Relaxed structures from a DFT study of Al(Me-amd)(C2H5)2 adsorbed on Al/Rh-terminated RhAl(110)

They can include metastable forms and reference structures, such as a clean host or a free molecule. Learned potentials proposed many of the starting structures, and made any amorphous part.

A slab (Al57C8H19N2Rh56), relaxed in rev-vdW-DF2 with the first 56 atoms held:
142
Lattice="14.6469 0 0 -4.8823 12.0831 0 0 0 25" pbc="T T F"
Al 3.662 0 6
Al 10.985 0 6
Rh 1.221 0.863 6
Rh 8.544 0.863 6
Al 6.103 1.726 6
Al 13.426 1.726 6
Rh 3.662 2.589 6
Rh 10.985 2.589 6
Al 1.221 3.452 6
Al 8.544 3.452 6
Rh -1.221 4.315 6
Rh 6.103 4.315 6
Al 3.662 5.178 6
Al 10.985 5.178 6
Rh 1.221 6.042 6
Rh 8.544 6.042 6
Al -1.221 6.905 6
Al 6.103 6.905 6
Rh 3.662 7.768 6
Rh 10.985 7.768 6
Al 1.221 8.631 6
Al 8.544 8.631 6
Rh -1.221 9.494 6
Rh 6.103 9.494 6
Al -3.662 10.357 6
Al 3.662 10.357 6
Rh 1.221 11.22 6
Rh 8.544 11.22 6
Al 0 0 8.114
Al 7.323 0 8.114
Rh 4.882 0.863 8.114
Rh 12.206 0.863 8.114
Al 2.441 1.726 8.114
Al 9.765 1.726 8.114
Rh 0 2.589 8.114
Rh 7.323 2.589 8.114
Al 4.882 3.452 8.114
Al 12.206 3.452 8.114
Rh 2.441 4.315 8.114
Rh 9.765 4.315 8.114
Al 0 5.178 8.114
Al 7.323 5.178 8.114
Rh -2.441 6.042 8.114
Rh 4.882 6.042 8.114
Al 2.441 6.905 8.114
Al 9.765 6.905 8.114
Rh 0 7.768 8.114
Rh 7.323 7.768 8.114
Al -2.441 8.631 8.114
Al 4.882 8.631 8.114
Rh 2.441 9.494 8.114
Rh 9.765 9.494 8.114
Al 0 10.357 8.114
Al 7.323 10.357 8.114
Rh -2.441 11.22 8.114
Rh 4.882 11.22 8.114
Al 10.989 0.003 10.238
Rh 1.212 0.861 10.173
Rh 8.55 0.864 10.171
Al 6.099 1.737 10.234
Al 13.421 1.724 10.238
Rh 3.66 2.616 10.222
Rh 10.986 2.591 10.179
Al 8.548 3.462 10.227
Rh -1.218 4.311 10.178
Rh 6.093 4.324 10.202
Al 10.985 5.177 10.24
Rh 1.242 6.016 10.202
Rh 8.544 6.043 10.182
Al -1.227 6.904 10.232
Al 6.112 6.91 10.224
Rh 3.661 7.771 10.18
Rh 10.982 7.765 10.181
Al 1.215 8.635 10.234
Al 8.543 8.63 10.239
Rh -1.227 9.498 10.177
Rh 6.104 9.496 10.178
Al -3.668 10.352 10.24
Al 3.668 10.359 10.23
Rh 1.225 11.218 10.172
Rh 8.542 11.218 10.18
Al -1.229 12.079 10.227
Al 1.23 3.452 10.267
Al 3.663 5.167 10.279
Rh 4.88 0.832 12.211
Rh 12.206 0.863 12.247
Rh -0.017 2.579 12.247
Rh 7.35 2.595 12.218
Rh 9.764 4.317 12.244
Rh 12.199 6.042 12.244
Rh -0.018 7.767 12.227
Rh 7.317 7.763 12.241
Rh 2.44 9.517 12.242
Rh 9.757 9.487 12.244
Rh -2.455 11.209 12.248
Rh 4.889 11.222 12.238
Al 2.421 1.69 12.322
Rh 4.86 6.057 12.284
Al 7.335 0.013 12.361
Al 9.781 1.728 12.42
Al 12.189 3.453 12.428
Rh 2.442 4.325 12.398
Al -0.032 5.182 12.363
Al 7.322 5.19 12.422
Al 9.758 6.898 12.427
Al 2.414 6.95 12.365
Al -2.456 8.625 12.433
Al 4.9 8.63 12.402
Al -0.018 10.351 12.403
Al 7.321 10.358 12.423
Al 9.751 12.066 12.426
Al 4.924 3.457 12.632
H 2.789 9.173 14.508
N 4.713 2.994 14.561
Al 3.719 5.872 14.583
H 6.742 2.522 14.698
N 2.69 4.104 14.713
H 1.317 7.188 14.861
H 0.825 5.026 15.02
H 0.767 3.254 15.118
H 5.684 1.204 15.241
C 5.808 2.3 15.246
C 3.55 3.132 15.169
C 2.329 7.184 15.306
C 1.367 4.143 15.371
H 6.084 5.233 15.497
C 2.808 8.623 15.483
H 5.68 6.911 15.791
H 3.847 8.691 15.848
C 5.27 5.886 15.854
H 2.214 1.702 16.001
H 2.169 9.206 16.168
C 3.132 2.235 16.299
H 5.921 2.659 16.282
H 2.195 6.721 16.307
H 3.899 1.489 16.524
H 1.462 4.223 16.467
H 2.897 2.794 17.215
C 4.906 5.553 17.307
H 4.539 4.519 17.416
H 4.117 6.216 17.697
H 5.771 5.651 17.986

A slab (Al57C8H19N2Rh56), relaxed in rev-vdW-DF2 with the first 56 atoms held:
142
Lattice="14.6469 0 0 -4.8823 12.0831 0 0 0 25" pbc="T T F"
Al 3.662 0 6
Al 10.985 0 6
Rh 1.221 0.863 6
Rh 8.544 0.863 6
Al 6.103 1.726 6
Al 13.426 1.726 6
Rh 3.662 2.589 6
Rh 10.985 2.589 6
Al 1.221 3.452 6
Al 8.544 3.452 6
Rh -1.221 4.315 6
Rh 6.103 4.315 6
Al 3.662 5.178 6
Al 10.985 5.178 6
Rh 1.221 6.042 6
Rh 8.544 6.042 6
Al -1.221 6.905 6
Al 6.103 6.905 6
Rh 3.662 7.768 6
Rh 10.985 7.768 6
Al 1.221 8.631 6
Al 8.544 8.631 6
Rh -1.221 9.494 6
Rh 6.103 9.494 6
Al -3.662 10.357 6
Al 3.662 10.357 6
Rh 1.221 11.22 6
Rh 8.544 11.22 6
Al 0 0 8.114
Al 7.323 0 8.114
Rh 4.882 0.863 8.114
Rh 12.206 0.863 8.114
Al 2.441 1.726 8.114
Al 9.765 1.726 8.114
Rh 0 2.589 8.114
Rh 7.323 2.589 8.114
Al 4.882 3.452 8.114
Al 12.206 3.452 8.114
Rh 2.441 4.315 8.114
Rh 9.765 4.315 8.114
Al 0 5.178 8.114
Al 7.323 5.178 8.114
Rh -2.441 6.042 8.114
Rh 4.882 6.042 8.114
Al 2.441 6.905 8.114
Al 9.765 6.905 8.114
Rh 0 7.768 8.114
Rh 7.323 7.768 8.114
Al -2.441 8.631 8.114
Al 4.882 8.631 8.114
Rh 2.441 9.494 8.114
Rh 9.765 9.494 8.114
Al 0 10.357 8.114
Al 7.323 10.357 8.114
Rh -2.441 11.22 8.114
Rh 4.882 11.22 8.114
Rh 1.202 0.893 10.192
Rh 8.542 0.863 10.18
Al 6.1 1.724 10.237
Rh 3.662 2.586 10.175
Rh 10.983 2.591 10.188
Al 8.54 3.451 10.241
Rh -1.201 4.302 10.198
Rh 6.102 4.314 10.181
Al 3.668 5.18 10.232
Al 10.976 5.17 10.229
Rh 1.214 6.032 10.201
Rh 8.547 6.035 10.186
Al -1.209 6.905 10.233
Al 6.108 6.905 10.24
Rh 3.667 7.768 10.178
Rh 10.99 7.761 10.172
Al 1.223 8.631 10.233
Al 8.548 8.63 10.239
Rh -1.22 9.494 10.177
Rh 6.104 9.493 10.181
Al -3.66 10.353 10.234
Al 3.663 10.358 10.237
Rh 1.221 11.221 10.181
Rh 8.539 11.225 10.174
Al -1.221 12.08 10.238
Al 6.098 12.077 10.237
Al 13.426 1.735 10.262
Al 1.213 3.46 10.273
Rh 4.887 0.858 12.248
Rh 12.187 0.853 12.241
Rh 7.317 2.583 12.242
Rh 2.478 4.32 12.233
Rh 4.894 6.046 12.246
Rh -0.001 7.772 12.231
Rh 7.335 7.764 12.244
Rh 2.446 9.497 12.239
Rh 9.764 9.491 12.24
Rh -2.44 11.213 12.237
Rh 4.877 11.21 12.248
Rh 9.756 4.318 12.258
Rh 12.199 6.034 12.251
Al 9.77 12.051 12.341
Al 2.469 1.71 12.378
Al 9.752 1.707 12.393
Rh 0.017 2.583 12.389
Al 4.891 3.451 12.42
Al 12.208 3.468 12.363
Al 7.316 5.184 12.408
Al 2.463 6.914 12.361
Al 9.786 6.915 12.43
Al -2.45 8.615 12.425
Al 4.892 8.629 12.427
Al 7.319 10.344 12.423
Al -0.003 10.355 12.414
Al 2.44 12.078 12.424
Al -0.008 5.178 12.623
N 0.03 2.74 14.551
H 9.748 4.085 14.565
N 0.013 5.07 14.66
Al -2.114 5.478 14.687
H 0.425 7.13 14.711
H 13.715 0.9 14.785
H 11.955 2.869 15.006
H 0.809 0.858 15.163
C -0.111 1.461 15.257
C 0.215 3.829 15.253
H 1.78 6.119 15.263
C 0.682 6.228 15.295
C 11.716 3.827 15.507
C 10.196 3.99 15.588
H 11.22 7.418 15.614
H -1.742 7.892 15.608
C -2.415 7.059 15.882
H 9.684 3.133 16.058
H 9.897 4.902 16.129
H -0.369 1.578 16.318
H 0.355 6.394 16.33
H 12.13 3.725 16.53
C 0.632 3.816 16.701
H 1.528 4.442 16.817
H 0.883 2.817 17.062
H -0.15 4.245 17.346
C -2.356 6.784 17.391
H 11.598 5.979 17.685
H -1.35 6.473 17.721
H -2.621 7.671 17.99

A slab (Al57C8H19N2Rh56), relaxed in rev-vdW-DF2 with the first 56 atoms held:
142
Lattice="14.6469 0 0 -4.8823 12.0831 0 0 0 25" pbc="T T F"
Al 3.662 0 6
Al 10.985 0 6
Rh 1.221 0.863 6
Rh 8.544 0.863 6
Al 6.103 1.726 6
Al 13.426 1.726 6
Rh 3.662 2.589 6
Rh 10.985 2.589 6
Al 1.221 3.452 6
Al 8.544 3.452 6
Rh -1.221 4.315 6
Rh 6.103 4.315 6
Al 3.662 5.178 6
Al 10.985 5.178 6
Rh 1.221 6.042 6
Rh 8.544 6.042 6
Al -1.221 6.905 6
Al 6.103 6.905 6
Rh 3.662 7.768 6
Rh 10.985 7.768 6
Al 1.221 8.631 6
Al 8.544 8.631 6
Rh -1.221 9.494 6
Rh 6.103 9.494 6
Al -3.662 10.357 6
Al 3.662 10.357 6
Rh 1.221 11.22 6
Rh 8.544 11.22 6
Al 0 0 8.114
Al 7.323 0 8.114
Rh 4.882 0.863 8.114
Rh 12.206 0.863 8.114
Al 2.441 1.726 8.114
Al 9.765 1.726 8.114
Rh 0 2.589 8.114
Rh 7.323 2.589 8.114
Al 4.882 3.452 8.114
Al 12.206 3.452 8.114
Rh 2.441 4.315 8.114
Rh 9.765 4.315 8.114
Al 0 5.178 8.114
Al 7.323 5.178 8.114
Rh -2.441 6.042 8.114
Rh 4.882 6.042 8.114
Al 2.441 6.905 8.114
Al 9.765 6.905 8.114
Rh 0 7.768 8.114
Rh 7.323 7.768 8.114
Al -2.441 8.631 8.114
Al 4.882 8.631 8.114
Rh 2.441 9.494 8.114
Rh 9.765 9.494 8.114
Al 0 10.357 8.114
Al 7.323 10.357 8.114
Rh -2.441 11.22 8.114
Rh 4.882 11.22 8.114
Al 3.664 0.001 10.239
Rh 1.218 0.866 10.18
Rh 8.546 0.859 10.172
Al 6.1 1.73 10.232
Al 13.423 1.729 10.236
Rh 3.656 2.595 10.185
Rh 10.988 2.584 10.174
Al 1.216 3.456 10.242
Al 8.54 3.457 10.233
Rh -1.223 4.319 10.183
Rh 6.107 4.331 10.188
Al 3.643 5.168 10.222
Al 10.986 5.176 10.232
Rh 1.22 6.043 10.186
Rh 8.523 6.054 10.208
Al -1.219 6.909 10.241
Rh 3.667 7.766 10.169
Rh 10.984 7.773 10.182
Al 1.226 8.634 10.24
Rh -1.221 9.496 10.182
Rh 6.12 9.461 10.2
Al -3.653 10.364 10.235
Al 3.66 10.354 10.237
Rh 1.218 11.225 10.177
Rh 8.546 11.218 10.18
Al 6.099 12.081 10.236
Al 6.118 6.906 10.279
Al 8.541 8.623 10.255
Rh 4.877 0.874 12.242
Rh 12.205 0.873 12.245
Rh -0.011 2.595 12.241
Rh 7.319 2.59 12.222
Rh 9.762 4.319 12.221
Rh -2.438 6.047 12.249
Rh 4.829 6.032 12.249
Rh 0.006 7.776 12.246
Rh 2.439 9.503 12.242
Rh 9.78 9.514 12.232
Rh -2.434 11.228 12.248
Rh 4.869 11.22 12.239
Rh 2.427 4.322 12.259
Al 9.793 6.879 12.347
Al 0.004 0.02 12.405
Al 7.314 0.007 12.414
Al 2.442 1.724 12.4
Al 9.766 1.723 12.394
Al 4.889 3.465 12.394
Al 12.191 3.461 12.423
Al -0.01 5.194 12.413
Al 2.444 6.924 12.432
Rh 7.331 7.815 12.388
Al -2.424 8.637 12.418
Al 4.861 8.622 12.423
Al 0.004 10.368 12.426
Al 7.29 10.401 12.353
Al 7.294 5.19 12.633
H 9.127 9.271 14.414
N 7.892 7.566 14.491
H 2.438 4.073 14.6
H 7.199 3.238 14.689
N 7.23 5.341 14.677
Al 5.104 5.653 14.712
C 8.41 8.788 15.112
H 4.721 3.055 15.21
C 7.795 6.484 15.226
C 7.576 4.054 15.333
H 7.588 9.505 15.28
H 8.667 3.93 15.411
H 3.728 7.664 15.441
H 5.417 8.117 15.519
C 4.379 4.02 15.631
C 2.849 4.065 15.641
C 4.716 7.305 15.788
H 2.386 3.195 16.138
H 2.458 4.976 16.123
H 8.944 8.617 16.055
H 7.105 3.938 16.32
H 4.752 4.03 16.675
C 8.271 6.445 16.658
H 9.373 6.439 16.693
H 7.916 5.551 17.175
H 7.919 7.319 17.218
C 4.672 7.104 17.311
H 3.914 6.358 17.596
H 5.632 6.746 17.716
H 4.424 8.036 17.848

A slab (Al57C8H19N2Rh56), relaxed in rev-vdW-DF2 with the first 56 atoms held:
142
Lattice="14.6469 0 0 -4.8823 12.0831 0 0 0 25" pbc="T T F"
Al 3.662 0 6
Al 10.985 0 6
Rh 1.221 0.863 6
Rh 8.544 0.863 6
Al 6.103 1.726 6
Al 13.426 1.726 6
Rh 3.662 2.589 6
Rh 10.985 2.589 6
Al 1.221 3.452 6
Al 8.544 3.452 6
Rh -1.221 4.315 6
Rh 6.103 4.315 6
Al 3.662 5.178 6
Al 10.985 5.178 6
Rh 1.221 6.042 6
Rh 8.544 6.042 6
Al -1.221 6.905 6
Al 6.103 6.905 6
Rh 3.662 7.768 6
Rh 10.985 7.768 6
Al 1.221 8.631 6
Al 8.544 8.631 6
Rh -1.221 9.494 6
Rh 6.103 9.494 6
Al -3.662 10.357 6
Al 3.662 10.357 6
Rh 1.221 11.22 6
Rh 8.544 11.22 6
Al 0 0 8.114
Al 7.323 0 8.114
Rh 4.882 0.863 8.114
Rh 12.206 0.863 8.114
Al 2.441 1.726 8.114
Al 9.765 1.726 8.114
Rh 0 2.589 8.114
Rh 7.323 2.589 8.114
Al 4.882 3.452 8.114
Al 12.206 3.452 8.114
Rh 2.441 4.315 8.114
Rh 9.765 4.315 8.114
Al 0 5.178 8.114
Al 7.323 5.178 8.114
Rh -2.441 6.042 8.114
Rh 4.882 6.042 8.114
Al 2.441 6.905 8.114
Al 9.765 6.905 8.114
Rh 0 7.768 8.114
Rh 7.323 7.768 8.114
Al -2.441 8.631 8.114
Al 4.882 8.631 8.114
Rh 2.441 9.494 8.114
Rh 9.765 9.494 8.114
Al 0 10.357 8.114
Al 7.323 10.357 8.114
Rh -2.441 11.22 8.114
Rh 4.882 11.22 8.114
Al 10.986 0.003 10.237
Rh 1.221 0.861 10.182
Rh 8.526 0.896 10.2
Al 13.421 1.722 10.24
Rh 3.663 2.585 10.183
Rh 10.98 2.591 10.169
Al 1.219 3.448 10.241
Rh -1.221 4.316 10.187
Rh 6.124 4.303 10.208
Al 3.661 5.181 10.232
Al 11.004 5.188 10.223
Rh 1.223 6.038 10.183
Rh 8.541 6.024 10.188
Al -1.216 6.901 10.242
Al 6.108 6.9 10.233
Rh 3.659 7.773 10.174
Rh 10.991 7.761 10.185
Al 1.224 8.628 10.236
Al 8.546 8.626 10.232
Rh -1.218 9.491 10.18
Rh 6.101 9.498 10.172
Al -3.664 10.356 10.239
Al 3.666 10.359 10.237
Rh 1.219 11.222 10.18
Rh 8.546 11.215 10.177
Al -1.23 12.075 10.234
Al 6.104 1.734 10.253
Al 8.528 3.451 10.281
Rh 4.866 0.842 12.23
Rh 12.205 0.853 12.242
Rh -0.006 2.582 12.244
Rh 2.438 4.31 12.249
Rh 4.886 6.039 12.221
Rh 0.012 7.762 12.24
Rh 7.328 7.766 12.223
Rh 2.443 9.484 12.245
Rh 9.77 9.484 12.242
Rh -2.449 11.213 12.248
Rh 4.896 11.221 12.24
Al 4.852 3.481 12.349
Rh 9.821 4.324 12.254
Rh -2.428 6.037 12.262
Al 2.424 1.72 12.418
Al 9.781 1.736 12.419
Rh 7.309 2.538 12.385
Al 12.202 3.434 12.43
Al 0.011 5.163 12.412
Al 2.458 6.896 12.423
Al 9.756 6.892 12.389
Al -2.442 8.635 12.397
Al 4.881 8.634 12.396
Al -0.003 10.338 12.404
Al 7.332 10.348 12.416
Al 2.476 12.037 12.356
Al 9.76 12.072 12.425
Al 7.356 5.166 12.639
H 5.541 1.048 14.384
N 6.721 2.79 14.482
H -2.459 6.301 14.526
Al 9.553 4.632 14.725
N 7.427 5.002 14.675
H 7.459 7.104 14.7
C 6.183 1.583 15.115
H 11.772 2.34 15.145
C 6.861 3.862 15.226
C 7.096 6.285 15.346
H 9.869 7.2 15.271
H 7.003 0.896 15.391
H 9.229 2.115 15.366
H 6.007 6.407 15.448
C 11.824 6.331 15.587
C 10.297 6.254 15.653
C 9.774 2.96 15.825
H 5.561 1.788 15.996
H -2.411 7.262 16.013
C 11.23 2.549 16.085
H 12.313 5.483 16.09
H 7.585 6.394 16.326
H 11.791 3.336 16.613
H 11.305 1.631 16.692
C 6.453 3.884 16.679
H 9.982 6.2 16.715
H 9.278 3.148 16.799
H 5.357 3.959 16.773
H 6.777 2.97 17.192
H 6.893 4.737 17.202
